Relaxed surfaces of SbAgLi2 (F-43m)

Miller indices refer to the conventional cell with roughly a = 6.6 Å. A slab's termination, or an adsorbate's site, needn't be the most stable one. Unless it was free, the lattice is the bulk crystal's, which may come from another functional.

A (111) slab (8 Ag, 16 Li and 8 Sb atoms), relaxed in r2SCAN+rVV10 with the first 14 atoms held:
32
Lattice="4.6546 0 0 0 8.0621 0 0 0 29.602" pbc="T T F"
Ag 0 0 11.951
Ag 2.327 4.031 11.951
Sb 0 2.687 12.901
Sb 2.327 6.718 12.901
Li 2.327 1.344 13.851
Li 0 5.375 13.851
Li 0 0 14.801
Li 2.327 4.031 14.801
Ag 0 2.687 15.751
Ag 2.327 6.718 15.751
Sb 2.327 1.344 16.701
Sb 0 5.375 16.701
Li 0 0 17.651
Li 2.327 4.031 17.651
Li 0 2.623 7.557
Ag 0 5.358 8.539
Ag 2.327 1.29 8.551
Sb 2.327 3.968 8.93
Sb 0 8.055 9.055
Li 2.327 6.673 9.619
Li 0 2.679 10.168
Li 2.327 1.222 11.154
Li 0 5.469 11.158
Li 0 2.742 18.621
Li 2.327 6.676 18.558
Ag 2.327 1.319 19.404
Ag 0 5.454 19.624
Sb 2.327 3.992 20.511
Sb 0 0.105 20.746
Li 0 2.978 21.324
Li 2.327 6.575 21.352
Li 2.327 1.4 21.945

A (110) slab (7 Ag, 14 Li and 7 Sb atoms), relaxed in r2SCAN+rVV10:
28
Lattice="4.6546 0 0 0 6.5826 0 0 0 28.3639" pbc="T T F"
Sb 0 0.022 7.029
Li 2.327 5.214 7.156
Li 0 3.155 7.381
Ag 2.327 1.406 7.561
Li 0 1.505 9.496
Sb 2.327 3.374 9.486
Ag 0 5.063 9.463
Li 2.327 6.454 9.714
Li 0 3.318 11.733
Ag 2.327 1.693 11.826
Sb 0 0.013 11.878
Li 2.327 4.929 11.93
Li 2.327 0.068 14.182
Li 0 1.709 14.182
Sb 2.327 3.285 14.182
Ag 0 4.923 14.182
Li 2.327 4.929 16.434
Sb 0 0.013 16.486
Ag 2.327 1.693 16.538
Li 0 3.318 16.631
Li 2.327 6.454 18.65
Li 0 1.505 18.868
Sb 2.327 3.374 18.878
Ag 0 5.063 18.901
Ag 2.327 1.406 20.803
Li 0 3.155 20.983
Li 2.327 5.214 21.208
Sb 0 0.022 21.335

A (111) slab (4 Ag, 8 Li and 4 Sb atoms), relaxed in r2SCAN+rVV10 with the first 6 atoms held:
16
Lattice="4.6546 0 0 -2.3273 4.031 0 0 0 28.6518" pbc="T T F"
Ag 0 0 11.951
Sb 0 2.687 12.901
Li 2.327 1.344 13.851
Li 0 0 14.801
Ag 0 2.687 15.751
Sb 2.327 1.344 16.701
Li 0 2.687 7.402
Ag 2.327 1.344 8.424
Sb 0 0 8.901
Li 0 2.687 10.113
Li 2.327 1.344 11.195
Li 0 0 17.72
Li 0 2.687 18.75
Ag 2.327 1.344 19.637
Sb 0 0 20.509
Li 0 2.687 21.487

A (331) slab (7 Ag, 14 Li and 7 Sb atoms), relaxed in r2SCAN+rVV10 with the first 10 atoms held:
28
Lattice="4.6546 0 0 2.3273 10.1445 0 0 0 24.5936" pbc="T T F"
Ag 2.327 9.077 10.598
Sb 4.655 7.475 10.975
Li 2.327 5.873 11.353
Li 4.655 4.271 11.73
Ag 2.327 2.67 12.108
Sb 4.655 1.068 12.486
Li 4.655 9.611 12.863
Li 2.327 8.009 13.241
Ag 4.655 6.407 13.618
Sb 2.327 4.805 13.996
Li 4.655 2.943 7.459
Sb 2.327 10.042 7.837
Ag 2.327 1.363 8.029
Li 4.655 8.717 8.296
Li 2.327 6.982 8.809
Sb 2.327 3.836 9.233
Ag 4.655 5.318 9.251
Li 4.655 1.976 9.888
Li 2.327 0.405 10.45
Li 4.655 3.015 14.444
Li 2.327 1.35 14.725
Ag 4.655 0.017 15.306
Sb 4.655 8.524 15.497
Li 2.327 7.168 15.879
Li 4.655 5.033 16.121
Ag 2.327 3.375 16.362
Sb 4.655 2.2 17.173
Li 2.327 0.612 17.43

A (100) slab (10 Ag, 20 Li and 10 Sb atoms), relaxed in r2SCAN+rVV10:
40
Lattice="6.5826 0 0 0 6.5826 0 0 0 30.8566" pbc="T T F"
Li 1.646 1.646 7.382
Ag 1.646 4.937 7.827
Sb 6.425 0.091 8.706
Sb 3.449 3.201 8.706
Li 6.26 3.302 8.874
Li 3.614 6.572 8.874
Ag 1.646 1.646 10.329
Li 1.646 4.937 10.442
Li 4.937 1.646 10.633
Ag 4.937 4.937 10.624
Li 0.126 0.029 12.113
Sb 3.227 0.015 12.129
Sb 0.065 3.276 12.129
Li 3.165 3.262 12.113
Ag 4.937 1.646 13.708
Li 4.937 4.937 13.682
Li 1.646 1.646 13.883
Ag 1.646 4.937 13.857
Li 3.394 0 15.428
Sb 6.528 0 15.428
Sb 3.346 3.291 15.428
Li 6.48 3.291 15.428
Ag 1.646 1.646 17
Li 1.646 4.937 16.974
Ag 4.937 4.937 17.148
Li 4.937 1.646 17.175
Sb 0.065 3.307 18.727
Li 3.165 3.32 18.744
Li 0.126 6.554 18.744
Sb 3.227 6.567 18.727
Ag 4.937 1.646 20.233
Li 4.937 4.937 20.223
Li 1.646 1.646 20.414
Ag 1.646 4.937 20.528
Li 3.614 0.011 21.982
Li 6.26 3.28 21.982
Sb 3.449 3.382 22.15
Sb 6.425 6.492 22.15
Ag 1.646 1.646 23.029
Li 1.646 4.937 23.475
